Relaxed crystal structures

Y2ZnSe4 (Pnma), relaxed in r2SCAN+rVV10:
{"group": "Pnma", "cell": {"a": 14.059, "b": 8.176, "c": 6.582}, "sites": [["Y", "4a", 0, 0, 0], ["Y", "4c", 0.263, 0.25, -0.0027], ["Zn", "4c", 0.0906, 0.25, 0.4046], ["Se", "4c", 0.0897, 0.25, 0.7698], ["Se", "4c", 0.428, 0.25, 0.2434], ["Se", "8d", 0.1684, 0.011, 0.2446]]}

CaYGaSe4 (Pnma), relaxed in r2SCAN+rVV10:
{"group": "Pnma", "cell": {"a": 14.296, "b": 8.335, "c": 6.583}, "sites": [["Y", "4a", 0, 0, 0], ["Ca", "4c", 0.2653, 0.25, -0.0115], ["Ga", "4c", 0.0873, 0.25, 0.4], ["Se", "4c", 0.0866, 0.25, 0.7623], ["Se", "4c", 0.4302, 0.25, 0.2488], ["Se", "8d", 0.163, 0.0205, 0.2492]]}

CaY3ZnGaSe8 (Pmn21), relaxed in r2SCAN+rVV10:
{"group": "Pmn2_1", "cell": {"a": 8.244, "b": 14.193, "c": 6.586}, "sites": [["Y", "4b", 0.2541, 0.7477, 0], ["Y", "2a", 0, 0.5122, 0.5147], ["Ca", "2a", 0, 0.0151, 1], ["Ga", "2a", 0, 0.8359, 0.408], ["Zn", "2a", 0, 0.3399, 0.1034], ["Se", "2a", 0, 0.835, 0.7691], ["Se", "2a", 0, 0.6764, 0.2606], ["Se", "4b", 0.2321, 0.9095, 0.2552], ["Se", "2a", 0, 0.3411, 0.7371], ["Se", "2a", 0, 0.1806, 0.2536], ["Se", "4b", 0.2365, 0.4209, 0.2608]]}

CaY3ZnInSe8 (Pmn21), relaxed in r2SCAN+rVV10:
{"group": "Pmn2_1", "cell": {"a": 8.25, "b": 14.257, "c": 6.699}, "sites": [["Y", "4b", 0.2564, 0.7459, 0], ["Y", "2a", 0, 0.5121, 0.5125], ["Ca", "2a", 0, 0.0172, 0.0046], ["In", "2a", 0, 0.8381, 0.4111], ["Zn", "2a", 0, 0.343, 0.0994], ["Se", "2a", 0, 0.8355, 0.7885], ["Se", "2a", 0, 0.6694, 0.2471], ["Se", "4b", 0.2472, 0.9128, 0.2372], ["Se", "2a", 0, 0.3425, 0.7364], ["Se", "2a", 0, 0.1846, 0.2491], ["Se", "4b", 0.2367, 0.4211, 0.2586]]}

CaY3MgInSe8 (Pmn21), relaxed in r2SCAN+rVV10:
{"group": "Pmn2_1", "cell": {"a": 8.242, "b": 14.223, "c": 6.816}, "sites": [["Y", "4b", 0.2543, 0.7478, 0], ["Y", "2a", 0, 0.5138, 0.5159], ["Ca", "2a", 0, 0.0181, 0.0068], ["In", "2a", 0, 0.8393, 0.4136], ["Mg", "2a", 0, 0.3454, 0.0917], ["Se", "2a", 0, 0.8371, 0.7866], ["Se", "2a", 0, 0.6706, 0.2496], ["Se", "4b", 0.2468, 0.9133, 0.2394], ["Se", "2a", 0, 0.3413, 0.7233], ["Se", "2a", 0, 0.1825, 0.2557], ["Se", "4b", 0.2428, 0.4224, 0.2691]]}

CaY3MgInSe8 (Pmc21), relaxed in r2SCAN+rVV10:
{"group": "Pmc2_1", "cell": {"a": 8.266, "b": 6.827, "c": 14.157}, "sites": [["Y", "4c", 0.2544, 0.7479, 0], ["Y", "2b", 0.5, 0.7447, 0.7397], ["Ca", "2a", 0, 0.7372, 0.2709], ["In", "2a", 0, 0.1613, 0.0955], ["Mg", "2b", 0.5, 0.3386, 0.9108], ["Se", "2a", 0, 0.5334, 0.0887], ["Se", "2a", 0, 0.0078, 0.4293], ["Se", "4c", 0.2492, 0.989, 0.1704], ["Se", "2b", 0.5, 0.9706, 0.9112], ["Se", "2b", 0.5, 0.499, 0.5769], ["Se", "4c", 0.2609, 0.5173, 0.8339]]}

LiYGeSe4 (Pnma), relaxed in r2SCAN+rVV10:
{"group": "Pnma", "cell": {"a": 13.698, "b": 8.118, "c": 6.463}, "sites": [["Li", "4a", 0, 0, 0], ["Y", "4c", 0.2709, 0.25, 0.9821], ["Ge", "4c", 0.084, 0.25, 0.4108], ["Se", "4c", 0.0859, 0.25, 0.7674], ["Se", "4c", 0.4317, 0.25, 0.2542], ["Se", "8d", 0.1673, 0.0257, 0.2449]]}

CaY3ZnInSe8 (Pmc21), relaxed in r2SCAN+rVV10:
{"group": "Pmc2_1", "cell": {"a": 8.284, "b": 6.706, "c": 14.177}, "sites": [["Y", "4c", 0.2573, 0.7484, 0], ["Y", "2b", 0.5, 0.7473, 0.7414], ["Ca", "2a", 0, 0.7389, 0.2715], ["In", "2a", 0, 0.1604, 0.0946], ["Zn", "2b", 0.5, 0.3481, 0.9119], ["Se", "2a", 0, 0.537, 0.0892], ["Se", "2a", 0, 0.0107, 0.4289], ["Se", "4c", 0.2487, 0.9889, 0.171], ["Se", "2b", 0.5, 0.9848, 0.9118], ["Se", "2b", 0.5, 0.5062, 0.5751], ["Se", "4c", 0.2661, 0.5098, 0.8357]]}

CaY3ZnInSe8 (R3m), relaxed in r2SCAN+rVV10:
{"group": "R3m", "cell": {"a": 8.199, "c": 19.865}, "sites": [["Y", "9b", 0.504, 0.496, 0], ["Ca", "3a", 0, 0, 0.5047], ["In", "3a", 0, 0, 0.1215], ["Zn", "3a", 0, 0, 0.8813], ["Se", "3a", 0, 0, 0.2545], ["Se", "3a", 0, 0, 0.7512], ["Se", "9b", 0.1734, 0.8266, 0.0822], ["Se", "9b", 0.8342, 0.1658, 0.9209]]}
